Relaxed point defects in OsHf15O32 (P1)

Each is one defect in a periodic cell, named by the atoms that it adds and removes. Nearby atoms may have rearranged, and its site needn't be the most stable one. Unless it was free, the lattice is the bulk crystal's, which may come from another functional.

One interstitial Os atom (Hf30O64Os3, charge +4), loosely relaxed in r2SCAN:
97
Lattice="6.4237 7.9564 -0.0022 -0.0163 0.0104 10.3299 6.9675 -7.949 -0.019" pbc="T T T"
Hf 5.104 -3.657 0.149
Os 7.985 0.543 0.115
Os 1.582 0.264 0.234
Hf 4.854 4.231 0.18
O 9.799 -2.996 0.785
O 6.77 -7.138 0.898
O 7.268 -3.31 0.931
O 3.209 -3.08 0.863
O 6.26 0.945 0.882
O 3.451 0.175 1.189
O 5.303 -1.749 1.309
O 1.789 2.143 1.34
O 8.56 2.116 1.276
O 6.812 4.084 1.253
O 5.054 5.997 1.339
O 10.583 0.153 1.441
O 5.098 -5.015 1.661
O 1.437 -1.108 1.687
O 4.591 2.916 1.697
O 8.184 -0.833 1.77
Hf 3.333 -1.704 2.369
Hf 6.549 2.324 2.427
Hf 6.812 -5.782 2.479
Hf 10.155 -1.633 2.465
Hf 10.049 1.7 2.749
Hf 6.796 -2.183 2.813
Hf 3.343 1.747 2.819
Hf 6.574 5.708 2.799
O 8.749 -2.773 3.422
O 5.243 1.14 3.444
O 8.481 5.089 3.436
O 11.985 1.149 3.532
O 6.631 -4.057 3.797
O 4.862 -2.107 3.815
O 8.076 1.874 3.809
O 8.356 -6.062 3.855
O 11.575 -2.09 3.857
O 3.115 -0.108 3.895
O 6.319 3.862 3.909
O 9.84 -0.086 3.957
O 10.226 3.104 4.22
O 7 -0.825 4.259
O 3.52 3.148 4.268
O 6.739 7.103 4.269
Hf 8.588 -4.209 4.907
Hf 5.071 -0.256 4.933
Hf 8.297 3.701 4.934
Hf 11.791 -0.279 4.992
Hf 5.064 -3.728 5.301
Hf 1.614 0.271 5.377
Hf 8.294 0.285 5.398
Hf 4.831 4.242 5.393
O 6.651 -7.108 6.046
O 3.175 -3.123 6.007
O 6.371 0.868 6.043
O 9.866 -3.116 6.069
O 7.03 -3.885 6.358
O 5.308 -1.886 6.427
O 3.581 0.109 6.421
O 6.781 4.103 6.414
O 10.264 0.11 6.49
O 1.819 2.12 6.514
O 8.523 2.111 6.513
O 5.052 6.085 6.497
O 4.877 -5.11 6.85
O 8.128 -1.189 6.815
O 1.424 -1.125 6.848
O 4.615 2.837 6.846
Hf 6.785 -5.754 7.502
Hf 3.321 -1.747 7.485
Hf 10.093 -1.713 7.475
Hf 6.505 2.272 7.492
Hf 6.762 -2.335 7.782
Hf 3.324 1.664 7.927
Hf 10.05 1.756 7.962
Hf 6.571 5.706 7.957
O 11.875 1.031 8.633
O 5.232 1.108 8.63
O 8.476 5.074 8.587
O 8.729 -2.852 8.68
O 8.287 -6.26 8.966
O 6.599 -4.197 9
O 4.887 -2.103 8.952
O 11.571 -2.073 8.985
O 8.004 1.872 9.018
O 3.06 -0.184 9.088
O 6.307 3.866 9.071
O 6.976 -0.739 9.229
O 9.677 -0.298 9.298
O 3.467 3.097 9.414
O 10.201 3.127 9.439
O 6.811 7.065 9.518
Hf 8.542 -4.54 10.053
Hf 4.928 -0.276 10.072
Hf 8.297 3.79 10.125
Hf 11.78 -0.304 10.187
Os 8.417 -1.74 10.307

One interstitial Os atom (Hf30O64Os3, charge +3, atomic moments summing to 1 μB), loosely relaxed in r2SCAN:
97
Lattice="6.4237 7.9564 -0.0022 -0.0163 0.0104 10.3299 6.9675 -7.949 -0.019" pbc="T T T"
Os 9.533 -1.414 -0.01
Os 7.974 0.464 0.007
Hf 5.1 -3.723 0.204
Os 1.671 0.309 0.236
Hf 4.873 4.196 0.252
O 3.215 -3.144 0.902
O 6.309 0.881 0.873
O 6.851 -7.151 1.002
O 9.828 -3.154 0.98
O 3.531 0.156 1.207
O 7.069 -3.863 1.251
O 5.327 -1.838 1.283
O 10.47 -0.011 1.319
O 8.561 2.042 1.255
O 1.887 2.135 1.317
O 6.842 4.038 1.262
O 8.13 -1.111 1.425
O 5.123 5.966 1.389
O 4.949 -5.19 1.62
O 1.48 -1.15 1.678
O 4.651 2.844 1.686
Hf 3.357 -1.721 2.345
Hf 6.853 -5.665 2.417
Hf 6.59 2.275 2.402
Hf 10.182 -1.725 2.565
Hf 6.816 -2.237 2.76
Hf 3.355 1.727 2.811
Hf 10.041 1.694 2.755
Hf 6.64 5.714 2.81
O 8.729 -2.789 3.469
O 5.265 1.137 3.455
O 11.975 1.127 3.472
O 8.522 5.087 3.457
O 8.353 -6.058 3.841
O 4.885 -2.106 3.806
O 8.094 1.868 3.812
O 6.611 -4.064 3.877
O 11.626 -2.09 3.922
O 3.132 -0.109 3.895
O 9.827 -0.129 3.911
O 6.348 3.843 3.906
O 7.025 -0.795 4.163
O 10.244 3.09 4.231
O 3.532 3.16 4.251
O 6.772 7.111 4.295
Hf 8.572 -4.237 4.936
Hf 5.089 -0.266 4.918
Hf 8.319 3.696 4.931
Hf 11.842 -0.221 4.969
Hf 5.095 -3.71 5.33
Hf 1.661 0.298 5.372
Hf 8.295 0.29 5.362
Hf 4.855 4.237 5.394
O 3.193 -3.129 6.018
O 6.685 -7.09 6.073
O 9.872 -3.124 6.052
O 6.383 0.855 6.051
O 7.083 -3.864 6.414
O 5.333 -1.87 6.444
O 3.607 0.133 6.413
O 10.281 0.132 6.42
O 6.801 4.109 6.407
O 1.842 2.128 6.517
O 8.528 2.114 6.487
O 5.046 6.075 6.595
O 4.935 -5.094 6.839
O 8.114 -1.185 6.769
O 1.471 -1.125 6.812
O 4.607 2.852 6.841
Hf 10.022 -1.69 7.38
Hf 6.832 -5.707 7.521
Hf 3.373 -1.728 7.475
Hf 6.491 2.28 7.485
Hf 6.766 -2.268 7.909
Hf 10.034 1.83 7.934
Hf 6.661 5.732 7.912
Hf 3.321 1.722 7.994
O 8.504 5.074 8.569
O 11.919 1.102 8.664
O 5.21 1.195 8.679
O 8.735 -2.657 8.832
O 8.313 -6.147 9.014
O 6.629 -4.103 9.043
O 4.821 -2.15 8.96
O 7.9 2.015 9.004
O 3.087 -0.159 9.054
O 9.519 0.109 9.052
O 6.234 4.018 9.061
O 11.201 -1.931 9.169
O 6.851 -0.803 9.284
O 10.197 3.143 9.417
O 3.46 3.202 9.411
O 6.805 7.061 9.481
Hf 4.965 -0.304 10.046
Hf 8.511 -4.354 10.118
Hf 8.285 3.783 10.116
Hf 11.982 -0.197 10.206

One interstitial Os atom (Hf30O64Os3, charge -1, atomic moments summing to 1 μB), loosely relaxed in r2SCAN:
97
Lattice="6.4237 7.9564 -0.0022 -0.0163 0.0104 10.3299 6.9675 -7.949 -0.019" pbc="T T T"
Os 1.447 0.328 0.107
Os 8.108 0.471 0.08
Hf 5.114 -3.723 0.185
Hf 4.832 4.207 0.206
Os 8.241 -2.029 0.259
O 3.173 -3.083 0.828
O 6.308 0.992 0.844
O 6.648 -7.068 0.891
O 9.811 -3.247 0.938
O 7.131 -3.875 1.197
O 6.802 4.092 1.235
O 5.319 -1.899 1.293
O 8.606 2.183 1.273
O 5.029 6.01 1.28
O 3.76 0.135 1.379
O 10.579 0.146 1.446
O 1.877 2.055 1.366
O 4.947 -5.057 1.708
O 1.419 -1.06 1.679
O 4.634 2.88 1.723
O 8.058 -0.778 1.868
Hf 3.327 -1.689 2.299
Hf 10.042 -1.648 2.342
Hf 6.83 -5.709 2.401
Hf 6.569 2.278 2.374
Hf 10.033 1.691 2.741
Hf 6.569 5.736 2.741
Hf 6.81 -2.215 2.785
Hf 3.358 1.684 2.802
O 8.723 -2.795 3.443
O 8.462 5.107 3.415
O 5.29 1.142 3.508
O 11.979 1.181 3.529
O 8.337 -6.069 3.829
O 4.842 -2.09 3.796
O 11.543 -2.08 3.796
O 8.059 1.86 3.809
O 6.597 -4.072 3.886
O 3.104 -0.116 3.938
O 9.807 -0.105 3.948
O 6.315 3.876 3.891
O 10.2 3.128 4.23
O 6.992 -0.904 4.341
O 3.516 3.145 4.262
O 6.723 7.079 4.273
Hf 8.578 -4.22 4.913
Hf 5.075 -0.281 4.938
Hf 11.759 -0.274 4.929
Hf 8.289 3.715 4.905
Hf 5.061 -3.708 5.324
Hf 1.595 0.264 5.37
Hf 8.294 0.271 5.394
Hf 4.814 4.266 5.358
O 6.644 -7.106 6.018
O 3.146 -3.086 6.003
O 6.369 0.87 6.035
O 9.84 -3.072 6.056
O 7.065 -3.845 6.391
O 3.582 0.095 6.425
O 10.262 0.109 6.428
O 1.855 2.119 6.435
O 6.778 4.099 6.386
O 5.305 -1.894 6.474
O 8.533 2.116 6.455
O 5.036 6.089 6.493
O 4.892 -5.096 6.802
O 4.615 2.859 6.832
O 1.415 -1.108 6.865
O 8.089 -1.105 6.923
Hf 6.803 -5.716 7.454
Hf 3.33 -1.737 7.534
Hf 10.031 -1.683 7.541
Hf 6.538 2.267 7.484
Hf 6.777 -2.336 7.915
Hf 3.354 1.64 7.916
Hf 10.038 1.73 7.971
Hf 6.535 5.694 7.953
O 5.271 1.075 8.583
O 11.979 1.125 8.605
O 8.456 5.06 8.574
O 8.721 -2.877 8.69
O 1.359 1.71 8.822
O 8.029 1.908 8.91
O 6.574 -4.212 9.023
O 4.857 -2.15 8.972
O 11.484 -2.125 8.988
O 3.118 -0.168 9.101
O 9.857 -0.023 9.09
O 6.282 3.859 9.059
O 3.522 3.021 9.425
O 10.212 3.124 9.422
O 6.678 7.027 9.429
O 6.905 -0.891 9.452
Hf 8.582 -4.598 10.087
Hf 4.994 -0.25 10.134
Hf 11.722 -0.265 10.126
Hf 8.287 3.726 10.103

One interstitial O atom (Hf30O65Os2, charge -2), loosely relaxed in r2SCAN:
97
Lattice="6.4237 7.9564 -0.0022 -0.0163 0.0104 10.3299 6.9675 -7.949 -0.019" pbc="T T T"
Hf 5.151 -3.938 0.221
Os 8.309 0.369 0.21
Hf 4.8 4.305 0.174
O 5.931 -5.946 0.345
Os 1.673 0.206 0.265
O 3.26 -3.183 0.789
O 9.84 -3.143 0.865
O 6.448 0.855 0.905
O 10.203 0.245 1.238
O 1.831 2.044 1.225
O 6.768 4.136 1.206
O 7.142 -3.838 1.274
O 5.366 -1.885 1.292
O 3.62 0.132 1.258
O 8.524 2.188 1.303
O 4.972 6.101 1.281
O 6.974 -7.72 1.531
O 1.651 -1.383 1.452
O 4.627 2.851 1.649
O 8.123 -1.091 1.677
O 4.799 -4.764 2.065
Hf 6.748 -5.754 2.269
Hf 3.45 -1.826 2.283
Hf 10.007 -1.678 2.281
Hf 6.531 2.331 2.353
Hf 6.577 5.871 2.66
Hf 6.847 -2.268 2.753
Hf 3.321 1.702 2.765
Hf 9.966 1.8 2.837
O 8.769 -2.825 3.44
O 5.256 1.141 3.446
O 11.876 1.133 3.421
O 8.5 5.086 3.392
O 8.362 -6.057 3.762
O 4.877 -2.121 3.83
O 11.518 -2.023 3.783
O 8.01 1.941 3.829
O 6.626 -4.091 3.931
O 3.11 -0.13 3.881
O 9.748 -0.073 3.897
O 6.301 3.964 3.857
O 3.537 3.127 4.25
O 7 -0.856 4.268
O 6.755 7.091 4.261
O 10.165 3.063 4.435
Hf 8.573 -4.228 4.908
Hf 5.079 -0.272 4.916
Hf 11.746 -0.244 4.907
Hf 8.268 3.785 4.94
Hf 1.611 0.296 5.344
Hf 4.809 4.299 5.346
Hf 5.111 -3.698 5.38
Hf 8.278 0.291 5.366
O 6.655 -6.999 5.918
O 9.871 -3.053 6.02
O 3.149 -3.024 6.022
O 6.348 0.895 6.025
O 7.089 -3.837 6.404
O 3.593 0.125 6.409
O 10.261 0.142 6.38
O 6.775 4.153 6.409
O 5.343 -1.858 6.474
O 1.855 2.118 6.481
O 8.495 2.133 6.503
O 5.069 6.137 6.468
O 4.625 2.879 6.842
O 4.91 -5.046 6.893
O 8.126 -1.069 6.86
O 1.41 -1.031 6.885
Hf 6.828 -5.705 7.496
Hf 3.365 -1.689 7.537
Hf 6.532 2.287 7.512
Hf 10.076 -1.669 7.563
Hf 10.014 1.687 7.935
Hf 6.859 -2.235 7.959
Hf 3.329 1.711 7.986
Hf 6.536 5.768 7.973
O 11.959 0.967 8.402
O 8.779 -2.841 8.605
O 5.271 1.122 8.634
O 8.458 5.144 8.61
O 8.34 -6.134 8.962
O 6.645 -4.066 9.006
O 4.909 -2.079 8.97
O 11.592 -2.083 8.954
O 8.033 1.866 9.002
O 6.317 3.885 9.037
O 3.144 -0.138 9.094
O 9.795 -0.085 9.101
O 3.514 3.133 9.405
O 10.192 3.086 9.376
O 7.079 -0.826 9.462
O 6.751 7.194 9.51
Hf 8.538 -4.276 10.078
Hf 5.12 -0.307 10.108
Hf 8.286 3.728 10.076
Hf 11.933 0.073 10.254

One interstitial O atom (Hf30O65Os2, charge -4), loosely relaxed in r2SCAN:
97
Lattice="6.4237 7.9564 -0.0022 -0.0163 0.0104 10.3299 6.9675 -7.949 -0.019" pbc="T T T"
Hf 5.146 -3.923 0.223
Os 1.379 0.279 0.196
Os 8.33 0.366 0.193
Hf 4.811 4.299 0.159
O 5.938 -5.87 0.364
O 3.227 -3.136 0.75
O 9.849 -3.123 0.842
O 6.491 0.861 0.901
O 10.259 0.257 1.24
O 6.788 4.141 1.201
O 7.156 -3.82 1.285
O 5.401 -1.965 1.257
O 1.902 2.132 1.292
O 8.546 2.198 1.298
O 4.993 6.087 1.253
O 3.918 0.08 1.426
O 1.643 -1.245 1.551
O 4.652 2.843 1.64
O 6.863 -7.674 1.659
O 8.14 -1.077 1.678
O 4.771 -4.724 2.082
Hf 3.448 -1.791 2.25
Hf 6.749 -5.723 2.283
Hf 10.032 -1.669 2.25
Hf 6.536 2.338 2.352
Hf 6.611 5.894 2.648
Hf 6.857 -2.258 2.742
Hf 3.317 1.661 2.72
Hf 9.98 1.806 2.828
O 8.777 -2.816 3.427
O 8.502 5.092 3.392
O 5.294 1.201 3.518
O 11.865 1.203 3.498
O 8.347 -6.07 3.793
O 4.883 -2.095 3.816
O 11.52 -2.012 3.757
O 8.026 1.942 3.827
O 6.307 3.97 3.849
O 6.625 -4.073 3.925
O 3.115 -0.12 3.92
O 9.754 -0.072 3.892
O 3.527 3.128 4.221
O 7.003 -0.843 4.257
O 6.751 7.087 4.288
O 10.159 3.082 4.439
Hf 8.575 -4.234 4.885
Hf 5.072 -0.257 4.914
Hf 11.749 -0.245 4.904
Hf 8.275 3.796 4.926
Hf 4.799 4.272 5.325
Hf 5.099 -3.677 5.377
Hf 1.61 0.301 5.359
Hf 8.289 0.291 5.363
O 6.649 -7.005 5.942
O 9.864 -3.071 6
O 3.148 -2.99 6.001
O 6.361 0.868 6.046
O 7.076 -3.826 6.388
O 3.591 0.138 6.42
O 10.265 0.134 6.377
O 6.77 4.098 6.377
O 5.06 6.118 6.431
O 5.334 -1.849 6.478
O 1.853 2.13 6.477
O 8.507 2.117 6.505
O 8.117 -1.086 6.835
O 4.623 2.864 6.835
O 4.892 -5.034 6.885
O 1.399 -1.036 6.894
Hf 6.82 -5.676 7.482
Hf 6.532 2.26 7.513
Hf 3.344 -1.666 7.562
Hf 10.063 -1.696 7.558
Hf 6.513 5.692 7.94
Hf 6.847 -2.219 7.97
Hf 3.31 1.697 8.01
Hf 10.022 1.67 7.952
O 11.973 0.992 8.419
O 8.476 5.055 8.528
O 8.756 -2.859 8.596
O 5.27 1.117 8.643
O 8.28 -6.088 8.922
O 11.52 -2.241 8.877
O 6.618 -4.032 9.004
O 4.886 -2.058 8.972
O 8.047 1.847 8.99
O 6.323 3.819 9.036
O 3.108 -0.093 9.115
O 9.776 -0.12 9.056
O 3.499 3.103 9.426
O 10.189 3.076 9.384
O 7.079 -0.822 9.462
O 6.695 6.871 9.488
Hf 8.526 -4.304 10.104
Hf 5.094 -0.291 10.148
Hf 8.285 3.73 10.063
Hf 12.094 0.076 10.27

One interstitial O atom (Hf30O65Os2, charge -3, atomic moments summing to 1 μB), loosely relaxed in r2SCAN:
97
Lattice="6.4237 7.9564 -0.0022 -0.0163 0.0104 10.3299 6.9675 -7.949 -0.019" pbc="T T T"
Hf 5.15 -3.925 0.225
Os 1.454 0.231 0.182
Os 8.329 0.37 0.206
Hf 4.804 4.295 0.159
O 5.933 -5.896 0.358
O 3.236 -3.147 0.765
O 9.841 -3.142 0.854
O 6.489 0.859 0.913
O 10.226 0.252 1.24
O 1.863 2.05 1.249
O 6.783 4.151 1.2
O 7.163 -3.842 1.289
O 5.404 -1.962 1.264
O 8.542 2.196 1.3
O 4.975 6.086 1.251
O 3.888 0.084 1.415
O 1.657 -1.264 1.495
O 6.874 -7.709 1.588
O 4.645 2.842 1.641
O 8.135 -1.086 1.678
O 4.781 -4.738 2.076
Hf 6.747 -5.736 2.283
Hf 3.467 -1.796 2.259
Hf 10.02 -1.68 2.264
Hf 6.537 2.342 2.355
Hf 6.595 5.892 2.649
Hf 6.857 -2.266 2.75
Hf 3.332 1.671 2.738
Hf 9.973 1.812 2.837
O 8.776 -2.82 3.436
O 8.497 5.111 3.387
O 5.289 1.2 3.514
O 11.868 1.179 3.469
O 8.356 -6.064 3.775
O 4.886 -2.099 3.82
O 11.525 -2.011 3.756
O 8.021 1.951 3.83
O 6.306 3.982 3.845
O 6.625 -4.083 3.929
O 3.119 -0.117 3.919
O 9.752 -0.07 3.894
O 3.53 3.13 4.227
O 7.004 -0.844 4.26
O 6.753 7.1 4.266
O 10.159 3.086 4.436
Hf 8.574 -4.234 4.893
Hf 5.077 -0.259 4.92
Hf 11.746 -0.245 4.904
Hf 8.274 3.806 4.925
Hf 4.801 4.277 5.329
Hf 5.105 -3.678 5.38
Hf 1.612 0.3 5.357
Hf 8.286 0.292 5.367
O 6.65 -7.002 5.931
O 9.868 -3.066 6.005
O 3.149 -2.998 6.013
O 6.359 0.874 6.047
O 7.081 -3.824 6.395
O 3.592 0.132 6.429
O 10.264 0.137 6.38
O 6.771 4.113 6.385
O 5.065 6.124 6.433
O 5.339 -1.85 6.478
O 1.854 2.127 6.481
O 8.502 2.126 6.505
O 8.122 -1.077 6.849
O 4.624 2.867 6.839
O 4.896 -5.035 6.885
O 1.402 -1.037 6.887
Hf 6.821 -5.68 7.48
Hf 6.532 2.265 7.517
Hf 3.353 -1.674 7.557
Hf 10.065 -1.692 7.554
Hf 10.016 1.681 7.943
Hf 6.514 5.706 7.933
Hf 6.852 -2.22 7.971
Hf 3.321 1.694 8.003
O 11.965 0.998 8.415
O 8.764 -2.857 8.6
O 5.27 1.114 8.647
O 8.462 5.096 8.564
O 8.286 -6.132 8.938
O 11.535 -2.216 8.887
O 6.63 -4.044 9.008
O 4.898 -2.06 8.973
O 8.046 1.849 8.998
O 6.325 3.84 9.036
O 3.119 -0.109 9.131
O 9.804 -0.106 9.084
O 3.494 3.102 9.422
O 10.19 3.085 9.38
O 7.09 -0.82 9.468
O 6.662 7 9.46
Hf 8.53 -4.295 10.096
Hf 8.288 3.73 10.069
Hf 5.11 -0.295 10.152
Hf 11.989 0.095 10.264

Hf in place of one O atom (Hf31O63Os2, charge +2), loosely relaxed in r2SCAN:
96
Lattice="6.4237 7.9564 -0.0022 -0.0163 0.0104 10.3299 6.9675 -7.949 -0.019" pbc="T T T"
Hf 4.799 4.324 0.142
Hf 5.106 -3.687 0.156
Os 8.329 -0.042 0.188
Os 1.64 0.331 0.185
O 9.844 -3.064 0.835
O 6.751 -7.135 0.871
O 3.203 -3.096 0.86
O 6.518 0.831 0.907
O 7.098 -3.904 1.249
O 3.556 0.153 1.192
O 10.308 0.255 1.186
O 6.721 4.319 1.174
O 1.882 2.123 1.296
O 4.995 6.163 1.316
O 5.38 -1.841 1.351
O 4.606 2.907 1.639
O 5.002 -5.052 1.694
O 1.467 -1.039 1.709
O 8.395 2.445 1.658
Hf 6.888 -5.792 2.349
Hf 3.33 -1.739 2.327
Hf 10.033 -1.66 2.273
Hf 6.442 2.744 2.425
Hf 7.445 0.273 2.583
Hf 3.351 1.683 2.743
Hf 10.095 1.839 2.7
Hf 6.717 -2.588 2.807
Hf 6.539 5.905 2.755
O 5.407 1.026 3.303
O 8.703 -2.867 3.373
O 11.921 1.05 3.428
O 8.445 5.123 3.436
O 9.393 -0.014 3.607
O 8.385 -6.118 3.793
O 4.833 -2.212 3.837
O 11.463 -1.934 3.807
O 6.575 -4.255 3.939
O 3.189 -0.102 3.913
O 6.26 4.069 3.908
O 7.815 1.895 3.982
O 6.978 -0.942 4.169
O 3.579 3.078 4.241
O 10.164 3.061 4.301
O 6.781 7.122 4.326
Hf 8.605 -4.273 4.92
Hf 5.061 -0.325 4.962
Hf 11.867 -0.241 4.992
Hf 8.284 3.765 4.963
Hf 5.057 -3.765 5.423
Hf 1.679 0.29 5.413
Hf 4.792 4.26 5.424
Hf 8.308 0.325 5.479
O 9.862 -3.103 5.984
O 6.707 -7.059 6.053
O 3.16 -3.118 6.057
O 6.36 0.797 6.081
O 10.264 0.114 6.301
O 7.065 -3.884 6.38
O 3.605 0.107 6.428
O 6.794 4.085 6.415
O 5.316 -1.892 6.457
O 1.883 2.125 6.484
O 8.533 2.094 6.544
O 5.068 6.088 6.502
O 8.132 -1.146 6.809
O 4.885 -5.11 6.904
O 1.443 -1.119 6.861
O 4.642 2.853 6.859
Hf 6.84 -5.684 7.533
Hf 10.053 -1.724 7.504
Hf 3.337 -1.729 7.557
Hf 6.567 2.256 7.562
Hf 6.832 -2.278 7.913
Hf 3.343 1.715 7.999
Hf 10.017 1.698 8.05
Hf 6.604 5.697 7.979
O 8.757 -2.891 8.549
O 11.975 1.13 8.632
O 8.487 5.05 8.625
O 5.254 1.155 8.679
O 8.35 -6.108 8.977
O 4.832 -2.129 8.995
O 11.611 -2.09 8.968
O 9.875 -0.219 9.002
O 8.076 1.847 9.036
O 6.6 -4.097 9.06
O 3.116 -0.149 9.069
O 6.322 3.833 9.063
O 6.928 -0.899 9.342
O 3.513 3.153 9.416
O 10.221 3.08 9.501
O 6.81 7.103 9.468
Hf 8.574 -4.229 10.071
Hf 5.104 -0.278 10.069
Hf 11.784 -0.268 10.078
Hf 8.277 3.662 10.131

Hf in place of one O atom (Hf31O63Os2, charge +4), loosely relaxed in r2SCAN:
96
Lattice="6.4237 7.9564 -0.0022 -0.0163 0.0104 10.3299 6.9675 -7.949 -0.019" pbc="T T T"
Os 1.727 -1.953 0.03
Hf 5.102 -3.648 0.179
Os 8.283 0.333 0.228
Hf 4.847 4.338 0.208
Hf 1.565 0.607 0.319
O 6.59 -6.911 0.818
O 3.155 -3.158 0.933
O 9.89 -3.06 0.909
O 6.452 0.891 0.906
O 6.946 4.448 1.125
O 7.016 -3.768 1.228
O 10.173 0.213 1.222
O 5.258 -1.813 1.35
O 3.612 0.299 1.291
O 8.514 2.145 1.375
O 5.029 6.213 1.368
O 4.826 -5.015 1.696
O 8.099 -1.053 1.731
O 8.704 -5.786 1.763
O 1.382 -0.913 1.811
O 4.819 2.991 1.755
Hf 6.635 -5.556 2.326
Hf 3.326 -1.637 2.435
Hf 10.008 -1.644 2.362
Hf 6.63 2.266 2.447
Hf 6.831 -2.168 2.793
Hf 3.54 1.795 2.767
Hf 10 1.747 2.853
Hf 6.5 5.765 2.854
O 8.733 -2.771 3.478
O 5.359 1.116 3.474
O 11.956 1.162 3.464
O 8.457 5.181 3.49
O 6.668 -4.154 3.942
O 4.823 -2.054 3.859
O 11.54 -2.079 3.861
O 9.805 -0.069 3.931
O 8.077 1.911 3.884
O 6.316 3.895 3.897
O 3.053 0.067 3.971
O 3.348 3.067 4.329
O 10.217 3.164 4.286
O 6.74 7.159 4.307
O 6.985 -0.87 4.354
Hf 5.065 -0.249 5.013
Hf 11.77 -0.228 4.964
Hf 8.306 3.758 4.985
Hf 8.586 -4.023 5.058
Hf 5.094 -3.671 5.391
Hf 8.288 0.302 5.404
Hf 4.814 4.293 5.379
Hf 1.588 0.187 5.552
O 6.67 -7.042 6.04
O 9.88 -2.963 6.04
O 3.174 -3.065 6.067
O 6.339 0.914 6.054
O 10.292 0.163 6.432
O 1.806 2.14 6.439
O 6.74 4.098 6.425
O 7.062 -3.763 6.459
O 5.316 -1.822 6.515
O 3.548 0.121 6.537
O 8.515 2.155 6.506
O 5.067 6.099 6.519
O 4.912 -5.057 6.856
O 1.42 -1.172 6.941
O 8.132 -1.041 6.907
O 4.562 2.93 6.899
Hf 6.802 -5.631 7.535
Hf 6.519 2.25 7.542
Hf 3.399 -1.721 7.566
Hf 10.068 -1.619 7.578
Hf 10.041 1.715 7.937
Hf 6.835 -2.183 7.975
Hf 3.336 1.809 7.97
Hf 6.521 5.644 7.98
O 8.77 -2.817 8.613
O 5.14 1.064 8.632
O 11.962 1.122 8.582
O 8.492 4.971 8.587
O 8.039 1.735 8.946
O 8.355 -5.966 9.039
O 4.883 -2.059 9.029
O 11.584 -2.079 9.023
O 6.583 -4.035 9.065
O 9.806 -0.119 9.104
O 6.292 3.76 9.076
O 2.928 -0.379 9.278
O 10.224 3.085 9.443
O 6.723 7.237 9.446
O 7.046 -0.84 9.525
O 3.508 3.103 9.571
Hf 8.562 -4.075 10.108
Hf 11.723 -0.19 10.123
Hf 8.312 3.434 10.096
Hf 5.075 -0.259 10.189

Hf in place of one O atom (Hf31O63Os2, charge +3, atomic moments summing to 1 μB), loosely relaxed in r2SCAN:
96
Lattice="6.4237 7.9564 -0.0022 -0.0163 0.0104 10.3299 6.9675 -7.949 -0.019" pbc="T T T"
Os 8.312 0.05 0.128
Hf 4.799 4.33 0.133
Hf 5.114 -3.698 0.161
Os 1.639 0.327 0.185
O 9.833 -3.041 0.83
O 6.748 -7.146 0.876
O 3.211 -3.099 0.863
O 6.492 0.797 0.909
O 3.557 0.153 1.19
O 10.256 0.216 1.18
O 6.742 4.317 1.173
O 7.095 -3.91 1.261
O 1.88 2.118 1.296
O 5.001 6.162 1.321
O 5.391 -1.84 1.36
O 8.395 2.335 1.581
O 4.611 2.916 1.642
O 4.995 -5.066 1.695
O 1.473 -1.044 1.707
Hf 6.886 -5.806 2.35
Hf 3.331 -1.739 2.335
Hf 10.051 -1.667 2.294
Hf 6.446 2.756 2.411
Hf 7.421 0.273 2.584
Hf 3.348 1.686 2.742
Hf 10.094 1.841 2.722
Hf 6.702 -2.608 2.825
Hf 6.548 5.91 2.757
O 5.424 1.025 3.295
O 8.687 -2.861 3.376
O 11.904 1.03 3.419
O 8.447 5.102 3.425
O 9.369 -0.026 3.598
O 8.385 -6.116 3.794
O 4.83 -2.216 3.848
O 11.465 -1.94 3.809
O 3.197 -0.098 3.909
O 7.835 1.891 3.945
O 6.26 4.061 3.904
O 6.564 -4.266 3.951
O 6.973 -0.934 4.165
O 3.581 3.08 4.239
O 10.164 3.059 4.309
O 6.787 7.121 4.327
Hf 8.611 -4.276 4.929
Hf 5.056 -0.322 4.973
Hf 11.879 -0.244 5.006
Hf 8.284 3.769 4.976
Hf 5.055 -3.762 5.435
Hf 1.681 0.294 5.412
Hf 4.793 4.262 5.425
Hf 8.308 0.322 5.494
O 9.862 -3.097 5.986
O 6.711 -7.054 6.052
O 3.159 -3.114 6.059
O 6.361 0.812 6.063
O 10.266 0.117 6.302
O 7.069 -3.872 6.391
O 3.607 0.112 6.431
O 6.79 4.089 6.414
O 5.322 -1.887 6.462
O 1.885 2.128 6.489
O 8.529 2.102 6.534
O 5.065 6.089 6.503
O 8.125 -1.139 6.821
O 4.893 -5.11 6.906
O 1.448 -1.115 6.86
O 4.641 2.854 6.864
Hf 6.847 -5.688 7.539
Hf 10.052 -1.722 7.505
Hf 3.343 -1.721 7.554
Hf 6.557 2.262 7.558
Hf 6.842 -2.293 7.911
Hf 3.344 1.714 8.002
Hf 10.024 1.709 8.036
Hf 6.603 5.708 7.975
O 8.761 -2.89 8.556
O 11.973 1.125 8.628
O 8.492 5.062 8.62
O 5.264 1.13 8.672
O 8.352 -6.112 8.98
O 4.862 -2.114 8.995
O 11.602 -2.075 8.969
O 9.849 -0.201 9.008
O 8.079 1.87 9.029
O 6.608 -4.098 9.066
O 3.111 -0.155 9.071
O 6.318 3.846 9.06
O 6.973 -0.893 9.378
O 3.516 3.15 9.423
O 10.226 3.089 9.494
O 6.806 7.105 9.47
Hf 8.575 -4.238 10.078
Hf 5.068 -0.289 10.075
Hf 11.783 -0.265 10.076
Hf 8.284 3.694 10.113
